Relaxed structures from a DFT study of Mo(NH2)(PF3)2 adsorbed on Mo/N-terminated β-Mo2N(001)

They can include metastable forms and reference structures, such as a clean host or a free molecule. Learned potentials proposed many of the starting structures, and made any amorphous part.

A slab (F6H2Mo109N55P2), relaxed in rev-vdW-DF2 with the first 108 atoms held:
174
Lattice="12.7318 0 0 0 12.7318 0 0 0 27.5" pbc="T T F"
Mo 2.132 0 6
Mo 6.376 0 6
Mo 10.62 0 6
Mo 2.132 4.244 6
Mo 6.376 4.244 6
Mo 10.62 4.244 6
Mo 2.132 8.488 6
Mo 6.376 8.488 6
Mo 10.62 8.488 6
N 0.01 0 6.094
N 4.254 0 6.094
N 8.498 0 6.094
N 0.01 4.244 6.094
N 4.254 4.244 6.094
N 8.498 4.244 6.094
N 0.01 8.488 6.094
N 4.254 8.488 6.094
N 8.498 8.488 6.094
Mo 0.01 2.122 6.189
Mo 4.254 2.122 6.189
Mo 8.498 2.122 6.189
Mo 0.01 6.366 6.189
Mo 4.254 6.366 6.189
Mo 8.498 6.366 6.189
Mo 0.01 10.61 6.189
Mo 4.254 10.61 6.189
Mo 8.498 10.61 6.189
Mo 2.132 2.122 7.997
Mo 6.376 2.122 7.997
Mo 10.62 2.122 7.997
Mo 2.132 6.366 7.997
Mo 6.376 6.366 7.997
Mo 10.62 6.366 7.997
Mo 2.132 10.61 7.997
Mo 6.376 10.61 7.997
Mo 10.62 10.61 7.997
N 2.132 0 8.091
N 6.376 0 8.091
N 10.62 0 8.091
N 2.132 4.244 8.091
N 6.376 4.244 8.091
N 10.62 4.244 8.091
N 2.132 8.488 8.091
N 6.376 8.488 8.091
N 10.62 8.488 8.091
Mo 0.01 0 8.185
Mo 4.254 0 8.185
Mo 8.498 0 8.185
Mo 0.01 4.244 8.185
Mo 4.254 4.244 8.185
Mo 8.498 4.244 8.185
Mo 0.01 8.488 8.185
Mo 4.254 8.488 8.185
Mo 8.498 8.488 8.185
Mo 0.01 2.122 9.993
Mo 4.254 2.122 9.993
Mo 8.498 2.122 9.993
Mo 0.01 6.366 9.993
Mo 4.254 6.366 9.993
Mo 8.498 6.366 9.993
Mo 0.01 10.61 9.993
Mo 4.254 10.61 9.993
Mo 8.498 10.61 9.993
N 2.132 2.122 10.088
N 6.376 2.122 10.088
N 10.62 2.122 10.088
N 2.132 6.366 10.088
N 6.376 6.366 10.088
N 10.62 6.366 10.088
N 2.132 10.61 10.088
N 6.376 10.61 10.088
N 10.62 10.61 10.088
Mo 2.132 0 10.182
Mo 6.376 0 10.182
Mo 10.62 0 10.182
Mo 2.132 4.244 10.182
Mo 6.376 4.244 10.182
Mo 10.62 4.244 10.182
Mo 2.132 8.488 10.182
Mo 6.376 8.488 10.182
Mo 10.62 8.488 10.182
Mo 0.01 0 11.99
Mo 4.254 0 11.99
Mo 8.498 0 11.99
Mo 0.01 4.244 11.99
Mo 4.254 4.244 11.99
Mo 8.498 4.244 11.99
Mo 0.01 8.488 11.99
Mo 4.254 8.488 11.99
Mo 8.498 8.488 11.99
N 0.01 2.122 12.084
N 4.254 2.122 12.084
N 8.498 2.122 12.084
N 0.01 6.366 12.084
N 4.254 6.366 12.084
N 8.498 6.366 12.084
N 0.01 10.61 12.084
N 4.254 10.61 12.084
N 8.498 10.61 12.084
Mo 2.132 2.122 12.178
Mo 6.376 2.122 12.178
Mo 10.62 2.122 12.178
Mo 2.132 6.366 12.178
Mo 6.376 6.366 12.178
Mo 10.62 6.366 12.178
Mo 2.132 10.61 12.178
Mo 6.376 10.61 12.178
Mo 10.62 10.61 12.178
Mo 10.624 8.443 13.992
N 0.012 8.472 14.028
N 8.498 8.494 14.042
N 0.013 12.73 14.023
N 4.25 -0.001 14.069
N 8.497 0.009 14.05
Mo 10.632 0.03 14.076
N 0.006 4.239 14.056
N 4.251 4.246 14.061
N 8.496 4.252 14.064
Mo 2.112 8.492 14.146
N 4.259 8.491 14.067
Mo 2.132 4.249 14.151
Mo 6.377 4.242 14.15
Mo 10.615 4.256 14.163
Mo 6.394 8.496 14.179
Mo 0.059 10.624 14.247
Mo 8.421 10.615 14.233
Mo 2.103 12.714 14.179
Mo 6.387 12.727 14.168
Mo 0.001 2.115 14.268
Mo 4.25 2.121 14.263
Mo 8.507 2.115 14.276
Mo 0.003 6.367 14.262
Mo 4.24 6.37 14.263
Mo 8.514 6.381 14.277
Mo 4.283 10.616 14.253
Mo 2.138 2.13 15.966
Mo 6.37 2.128 15.972
Mo 10.604 2.136 15.955
Mo 0.011 4.23 16.045
Mo 2.13 6.362 15.97
Mo 6.365 6.362 15.965
Mo 10.629 6.386 15.975
N 10.582 8.456 16.048
Mo 2.082 10.602 16.043
Mo 6.324 10.615 15.965
Mo 10.681 10.581 15.95
Mo 4.261 0.021 16.067
Mo 4.256 4.239 16.058
Mo 8.503 4.245 16.058
Mo 4.251 8.482 16.059
Mo 8.445 8.549 16.066
Mo 0.059 8.598 16.087
Mo 0.045 12.712 16.137
Mo 8.485 12.678 16.07
N 10.612 0.051 16.177
N 2.17 0.014 16.334
N 2.131 4.245 16.323
N 6.38 4.247 16.314
N 10.624 4.252 16.332
N 2.17 8.463 16.307
N 6.371 12.73 16.338
N 6.345 8.495 16.354
Mo 12.138 10.436 18.064
F 8.846 9.269 18.291
N 12.599 12.523 18.277
F 11.09 7.02 18.439
F 8.871 11.712 18.418
H 11.897 0.395 18.709
P 9.981 10.475 18.732
H 0.762 12.694 18.752
P 12.121 8.266 18.862
F 0.688 7.33 19.033
F 9.479 10.356 20.251
F 11.701 8.125 20.406

A slab (F6H2Mo109N55P2), relaxed in rev-vdW-DF2 with the first 108 atoms held:
174
Lattice="12.7318 0 0 0 12.7318 0 0 0 27.5" pbc="T T F"
Mo 2.132 0 6
Mo 6.376 0 6
Mo 10.62 0 6
Mo 2.132 4.244 6
Mo 6.376 4.244 6
Mo 10.62 4.244 6
Mo 2.132 8.488 6
Mo 6.376 8.488 6
Mo 10.62 8.488 6
N 0.01 0 6.094
N 4.254 0 6.094
N 8.498 0 6.094
N 0.01 4.244 6.094
N 4.254 4.244 6.094
N 8.498 4.244 6.094
N 0.01 8.488 6.094
N 4.254 8.488 6.094
N 8.498 8.488 6.094
Mo 0.01 2.122 6.189
Mo 4.254 2.122 6.189
Mo 8.498 2.122 6.189
Mo 0.01 6.366 6.189
Mo 4.254 6.366 6.189
Mo 8.498 6.366 6.189
Mo 0.01 10.61 6.189
Mo 4.254 10.61 6.189
Mo 8.498 10.61 6.189
Mo 2.132 2.122 7.997
Mo 6.376 2.122 7.997
Mo 10.62 2.122 7.997
Mo 2.132 6.366 7.997
Mo 6.376 6.366 7.997
Mo 10.62 6.366 7.997
Mo 2.132 10.61 7.997
Mo 6.376 10.61 7.997
Mo 10.62 10.61 7.997
N 2.132 0 8.091
N 6.376 0 8.091
N 10.62 0 8.091
N 2.132 4.244 8.091
N 6.376 4.244 8.091
N 10.62 4.244 8.091
N 2.132 8.488 8.091
N 6.376 8.488 8.091
N 10.62 8.488 8.091
Mo 0.01 0 8.185
Mo 4.254 0 8.185
Mo 8.498 0 8.185
Mo 0.01 4.244 8.185
Mo 4.254 4.244 8.185
Mo 8.498 4.244 8.185
Mo 0.01 8.488 8.185
Mo 4.254 8.488 8.185
Mo 8.498 8.488 8.185
Mo 0.01 2.122 9.993
Mo 4.254 2.122 9.993
Mo 8.498 2.122 9.993
Mo 0.01 6.366 9.993
Mo 4.254 6.366 9.993
Mo 8.498 6.366 9.993
Mo 0.01 10.61 9.993
Mo 4.254 10.61 9.993
Mo 8.498 10.61 9.993
N 2.132 2.122 10.088
N 6.376 2.122 10.088
N 10.62 2.122 10.088
N 2.132 6.366 10.088
N 6.376 6.366 10.088
N 10.62 6.366 10.088
N 2.132 10.61 10.088
N 6.376 10.61 10.088
N 10.62 10.61 10.088
Mo 2.132 0 10.182
Mo 6.376 0 10.182
Mo 10.62 0 10.182
Mo 2.132 4.244 10.182
Mo 6.376 4.244 10.182
Mo 10.62 4.244 10.182
Mo 2.132 8.488 10.182
Mo 6.376 8.488 10.182
Mo 10.62 8.488 10.182
Mo 0.01 0 11.99
Mo 4.254 0 11.99
Mo 8.498 0 11.99
Mo 0.01 4.244 11.99
Mo 4.254 4.244 11.99
Mo 8.498 4.244 11.99
Mo 0.01 8.488 11.99
Mo 4.254 8.488 11.99
Mo 8.498 8.488 11.99
N 0.01 2.122 12.084
N 4.254 2.122 12.084
N 8.498 2.122 12.084
N 0.01 6.366 12.084
N 4.254 6.366 12.084
N 8.498 6.366 12.084
N 0.01 10.61 12.084
N 4.254 10.61 12.084
N 8.498 10.61 12.084
Mo 2.132 2.122 12.178
Mo 6.376 2.122 12.178
Mo 10.62 2.122 12.178
Mo 2.132 6.366 12.178
Mo 6.376 6.366 12.178
Mo 10.62 6.366 12.178
Mo 2.132 10.61 12.178
Mo 6.376 10.61 12.178
Mo 10.62 10.61 12.178
N 8.498 0.004 14.027
Mo 10.622 0.069 14
N 0.005 8.49 14.022
N 0.011 12.729 14.032
N 0.01 4.244 14.061
N 4.251 4.243 14.059
N 8.496 4.241 14.054
Mo 10.623 4.204 14.145
Mo 6.374 4.252 14.146
N 4.256 8.487 14.065
N 8.516 8.497 14.074
N 4.254 12.724 14.071
Mo 2.128 4.25 14.15
Mo 2.094 8.49 14.162
Mo 6.398 8.491 14.177
Mo 10.635 8.514 14.16
Mo 8.44 10.611 14.234
Mo 2.112 12.723 14.157
Mo 6.389 12.714 14.163
Mo -0.001 2.11 14.268
Mo 4.255 2.119 14.26
Mo 8.507 2.113 14.261
Mo 0.015 6.376 14.275
Mo 4.26 6.365 14.258
Mo 8.488 6.364 14.255
Mo 0.054 10.588 14.268
Mo 4.235 10.602 14.268
Mo 2.158 2.134 15.96
Mo 6.356 2.131 15.959
Mo 10.62 2.108 15.958
Mo 8.494 4.23 16.047
Mo 10.589 6.252 15.953
Mo 2.139 6.355 15.968
Mo 6.398 6.355 15.976
Mo 2.175 10.599 15.963
Mo 6.386 10.584 15.985
Mo 10.608 10.721 16
Mo 4.237 0.024 16.062
Mo 0.008 4.237 16.055
Mo 4.251 4.238 16.057
Mo 4.244 8.442 16.057
Mo 0.046 8.469 16.148
Mo 8.459 8.505 16.105
Mo 0.065 12.701 16.057
Mo 8.431 12.706 16.054
N 10.616 0.047 16.159
N 2.144 0.001 16.327
N 6.336 0.005 16.307
N 2.129 4.244 16.32
N 6.376 4.24 16.308
N 10.617 4.165 16.338
N 10.583 8.233 16.29
N 2.156 8.483 16.33
N 6.329 8.46 16.329
Mo 10.57 9.526 18.034
N 12.46 8.475 18.296
F 6.942 10.427 18.293
F 8.44 12.241 18.354
F 12.655 12.256 18.352
P 8.587 10.586 18.602
H 12.293 7.529 18.659
H 0.472 8.879 18.871
P 11.507 11.309 19.151
F 10.767 12.586 19.721
F 8.269 10.702 20.165
F 12.517 11.09 20.372

A slab (F6H2Mo109N55P2), relaxed in rev-vdW-DF2 with the first 108 atoms held:
174
Lattice="12.7318 0 0 0 12.7318 0 0 0 27.5" pbc="T T F"
Mo 2.132 0 6
Mo 6.376 0 6
Mo 10.62 0 6
Mo 2.132 4.244 6
Mo 6.376 4.244 6
Mo 10.62 4.244 6
Mo 2.132 8.488 6
Mo 6.376 8.488 6
Mo 10.62 8.488 6
N 0.01 0 6.094
N 4.254 0 6.094
N 8.498 0 6.094
N 0.01 4.244 6.094
N 4.254 4.244 6.094
N 8.498 4.244 6.094
N 0.01 8.488 6.094
N 4.254 8.488 6.094
N 8.498 8.488 6.094
Mo 0.01 2.122 6.189
Mo 4.254 2.122 6.189
Mo 8.498 2.122 6.189
Mo 0.01 6.366 6.189
Mo 4.254 6.366 6.189
Mo 8.498 6.366 6.189
Mo 0.01 10.61 6.189
Mo 4.254 10.61 6.189
Mo 8.498 10.61 6.189
Mo 2.132 2.122 7.997
Mo 6.376 2.122 7.997
Mo 10.62 2.122 7.997
Mo 2.132 6.366 7.997
Mo 6.376 6.366 7.997
Mo 10.62 6.366 7.997
Mo 2.132 10.61 7.997
Mo 6.376 10.61 7.997
Mo 10.62 10.61 7.997
N 2.132 0 8.091
N 6.376 0 8.091
N 10.62 0 8.091
N 2.132 4.244 8.091
N 6.376 4.244 8.091
N 10.62 4.244 8.091
N 2.132 8.488 8.091
N 6.376 8.488 8.091
N 10.62 8.488 8.091
Mo 0.01 0 8.185
Mo 4.254 0 8.185
Mo 8.498 0 8.185
Mo 0.01 4.244 8.185
Mo 4.254 4.244 8.185
Mo 8.498 4.244 8.185
Mo 0.01 8.488 8.185
Mo 4.254 8.488 8.185
Mo 8.498 8.488 8.185
Mo 0.01 2.122 9.993
Mo 4.254 2.122 9.993
Mo 8.498 2.122 9.993
Mo 0.01 6.366 9.993
Mo 4.254 6.366 9.993
Mo 8.498 6.366 9.993
Mo 0.01 10.61 9.993
Mo 4.254 10.61 9.993
Mo 8.498 10.61 9.993
N 2.132 2.122 10.088
N 6.376 2.122 10.088
N 10.62 2.122 10.088
N 2.132 6.366 10.088
N 6.376 6.366 10.088
N 10.62 6.366 10.088
N 2.132 10.61 10.088
N 6.376 10.61 10.088
N 10.62 10.61 10.088
Mo 2.132 0 10.182
Mo 6.376 0 10.182
Mo 10.62 0 10.182
Mo 2.132 4.244 10.182
Mo 6.376 4.244 10.182
Mo 10.62 4.244 10.182
Mo 2.132 8.488 10.182
Mo 6.376 8.488 10.182
Mo 10.62 8.488 10.182
Mo 0.01 0 11.99
Mo 4.254 0 11.99
Mo 8.498 0 11.99
Mo 0.01 4.244 11.99
Mo 4.254 4.244 11.99
Mo 8.498 4.244 11.99
Mo 0.01 8.488 11.99
Mo 4.254 8.488 11.99
Mo 8.498 8.488 11.99
N 0.01 2.122 12.084
N 4.254 2.122 12.084
N 8.498 2.122 12.084
N 0.01 6.366 12.084
N 4.254 6.366 12.084
N 8.498 6.366 12.084
N 0.01 10.61 12.084
N 4.254 10.61 12.084
N 8.498 10.61 12.084
Mo 2.132 2.122 12.178
Mo 6.376 2.122 12.178
Mo 10.62 2.122 12.178
Mo 2.132 6.366 12.178
Mo 6.376 6.366 12.178
Mo 10.62 6.366 12.178
Mo 2.132 10.61 12.178
Mo 6.376 10.61 12.178
Mo 10.62 10.61 12.178
N 0.008 4.234 14.042
Mo 2.122 4.221 14.029
N 4.245 4.255 14.037
N 8.499 4.252 14.043
N 0.01 12.725 14.048
N 4.253 0.01 14.058
Mo 6.373 0 14.146
N 8.496 0.001 14.057
Mo 10.617 0.001 14.148
Mo 10.651 4.24 14.141
Mo 6.352 4.265 14.144
N 0.01 8.49 14.057
Mo 2.117 8.536 14.11
N 4.252 8.49 14.055
N 8.504 8.484 14.056
Mo 2.138 0.002 14.151
Mo 6.367 8.479 14.154
Mo 10.636 8.507 14.156
Mo 0.023 2.11 14.258
Mo 4.23 2.141 14.271
Mo 8.522 2.118 14.254
Mo 4.314 6.343 14.255
Mo 8.44 6.366 14.252
Mo 12.707 6.356 14.253
Mo 0.014 10.613 14.26
Mo 4.231 10.612 14.26
Mo 8.511 10.611 14.254
Mo 2.103 2.133 15.947
Mo 6.412 2.097 15.938
Mo 10.614 2.113 15.972
Mo 8.489 4.198 16.027
Mo 2.169 6.36 16.025
Mo 6.397 6.371 15.967
Mo 10.572 6.386 16.044
Mo 4.264 8.483 16.048
Mo 8.461 8.534 16.048
Mo 2.134 10.622 15.971
Mo 6.373 10.623 15.959
Mo 10.608 10.61 15.976
Mo 0.01 12.718 16.037
N 2.162 4.197 16.113
Mo 0.014 8.426 16.075
Mo 4.242 12.713 16.05
Mo 8.511 12.72 16.053
Mo 4.335 4.184 16.151
Mo 12.721 4.408 16.175
N 2.133 8.554 16.218
N 2.123 0.01 16.326
N 6.43 4.243 16.301
N 10.585 4.194 16.268
N 6.365 8.492 16.335
N 10.587 8.534 16.298
N 6.377 12.73 16.312
N 10.628 12.729 16.319
F 4.272 3.809 18.021
Mo 12.671 6.066 17.985
N 10.587 6.289 18.202
P 2.161 6.573 18.443
H 10.024 5.539 18.613
H 10.298 7.174 18.634
F 1.278 3.056 18.965
F 2.635 8.033 18.98
F 11.651 3.127 19.33
P 0.151 4.166 19.255
F 3.128 5.783 19.439
F 0.424 4.205 20.83

A slab (F6H2Mo109N55P2), relaxed in rev-vdW-DF2 with the first 108 atoms held:
174
Lattice="12.7318 0 0 0 12.7318 0 0 0 27.5" pbc="T T F"
Mo 2.132 0 6
Mo 6.376 0 6
Mo 10.62 0 6
Mo 2.132 4.244 6
Mo 6.376 4.244 6
Mo 10.62 4.244 6
Mo 2.132 8.488 6
Mo 6.376 8.488 6
Mo 10.62 8.488 6
N 0.01 0 6.094
N 4.254 0 6.094
N 8.498 0 6.094
N 0.01 4.244 6.094
N 4.254 4.244 6.094
N 8.498 4.244 6.094
N 0.01 8.488 6.094
N 4.254 8.488 6.094
N 8.498 8.488 6.094
Mo 0.01 2.122 6.189
Mo 4.254 2.122 6.189
Mo 8.498 2.122 6.189
Mo 0.01 6.366 6.189
Mo 4.254 6.366 6.189
Mo 8.498 6.366 6.189
Mo 0.01 10.61 6.189
Mo 4.254 10.61 6.189
Mo 8.498 10.61 6.189
Mo 2.132 2.122 7.997
Mo 6.376 2.122 7.997
Mo 10.62 2.122 7.997
Mo 2.132 6.366 7.997
Mo 6.376 6.366 7.997
Mo 10.62 6.366 7.997
Mo 2.132 10.61 7.997
Mo 6.376 10.61 7.997
Mo 10.62 10.61 7.997
N 2.132 0 8.091
N 6.376 0 8.091
N 10.62 0 8.091
N 2.132 4.244 8.091
N 6.376 4.244 8.091
N 10.62 4.244 8.091
N 2.132 8.488 8.091
N 6.376 8.488 8.091
N 10.62 8.488 8.091
Mo 0.01 0 8.185
Mo 4.254 0 8.185
Mo 8.498 0 8.185
Mo 0.01 4.244 8.185
Mo 4.254 4.244 8.185
Mo 8.498 4.244 8.185
Mo 0.01 8.488 8.185
Mo 4.254 8.488 8.185
Mo 8.498 8.488 8.185
Mo 0.01 2.122 9.993
Mo 4.254 2.122 9.993
Mo 8.498 2.122 9.993
Mo 0.01 6.366 9.993
Mo 4.254 6.366 9.993
Mo 8.498 6.366 9.993
Mo 0.01 10.61 9.993
Mo 4.254 10.61 9.993
Mo 8.498 10.61 9.993
N 2.132 2.122 10.088
N 6.376 2.122 10.088
N 10.62 2.122 10.088
N 2.132 6.366 10.088
N 6.376 6.366 10.088
N 10.62 6.366 10.088
N 2.132 10.61 10.088
N 6.376 10.61 10.088
N 10.62 10.61 10.088
Mo 2.132 0 10.182
Mo 6.376 0 10.182
Mo 10.62 0 10.182
Mo 2.132 4.244 10.182
Mo 6.376 4.244 10.182
Mo 10.62 4.244 10.182
Mo 2.132 8.488 10.182
Mo 6.376 8.488 10.182
Mo 10.62 8.488 10.182
Mo 0.01 0 11.99
Mo 4.254 0 11.99
Mo 8.498 0 11.99
Mo 0.01 4.244 11.99
Mo 4.254 4.244 11.99
Mo 8.498 4.244 11.99
Mo 0.01 8.488 11.99
Mo 4.254 8.488 11.99
Mo 8.498 8.488 11.99
N 0.01 2.122 12.084
N 4.254 2.122 12.084
N 8.498 2.122 12.084
N 0.01 6.366 12.084
N 4.254 6.366 12.084
N 8.498 6.366 12.084
N 0.01 10.61 12.084
N 4.254 10.61 12.084
N 8.498 10.61 12.084
Mo 2.132 2.122 12.178
Mo 6.376 2.122 12.178
Mo 10.62 2.122 12.178
Mo 2.132 6.366 12.178
Mo 6.376 6.366 12.178
Mo 10.62 6.366 12.178
Mo 2.132 10.61 12.178
Mo 6.376 10.61 12.178
Mo 10.62 10.61 12.178
N 0.019 0.011 14.037
N 8.497 0.008 14.043
N 4.254 8.481 14.048
Mo 2.142 12.709 14.03
N 4.256 12.722 14.042
Mo 10.643 0.021 14.144
N 0.012 4.246 14.055
N 4.254 4.246 14.057
N 8.491 4.24 14.056
Mo 2.147 4.292 14.11
N 0.011 8.498 14.058
Mo 6.379 8.489 14.148
N 8.499 8.489 14.057
Mo 10.623 8.487 14.145
Mo 6.345 12.727 14.141
Mo 10.629 4.235 14.154
Mo 6.36 4.263 14.156
Mo 2.126 8.489 14.151
Mo 4.289 2.112 14.254
Mo 8.555 2.122 14.253
Mo 12.681 2.098 14.256
Mo 0.033 6.368 14.26
Mo 4.25 6.369 14.26
Mo 8.485 6.367 14.254
Mo 0.034 10.629 14.271
Mo 4.241 10.598 14.258
Mo 8.473 10.606 14.253
Mo 2.161 10.621 15.947
Mo 10.584 10.585 15.937
Mo 2.095 2.116 16.025
Mo 6.424 2.142 16.044
Mo 10.598 2.127 15.967
Mo 0 4.239 16.048
Mo 8.535 4.291 16.048
Mo 2.13 6.377 15.971
Mo 6.388 6.366 15.976
Mo 10.623 6.379 15.959
Mo 4.254 8.474 16.037
Mo 6.382 10.601 15.972
Mo 8.507 12.686 16.027
Mo 4.251 4.183 16.075
Mo 0.022 8.47 16.05
Mo 8.485 8.476 16.053
N 2.102 12.685 16.114
Mo 4.274 0.165 16.176
N 2.131 4.31 16.218
Mo 12.662 12.671 16.151
N 10.631 4.248 16.335
N 6.409 4.29 16.299
N 2.141 8.498 16.326
N 6.368 8.485 16.319
N 10.619 8.486 16.311
N 6.411 12.681 16.268
N 10.567 12.731 16.3
Mo 4.325 1.823 17.985
F 12.723 12.299 18.022
N 6.41 2.045 18.202
P 2.104 2.33 18.443
H 6.972 1.296 18.615
H 6.698 2.932 18.633
F 1.628 3.79 18.98
F 2.991 11.546 18.971
F 5.352 11.62 19.326
P 4.118 12.656 19.256
F 1.138 1.54 19.441
F 3.852 12.695 20.833
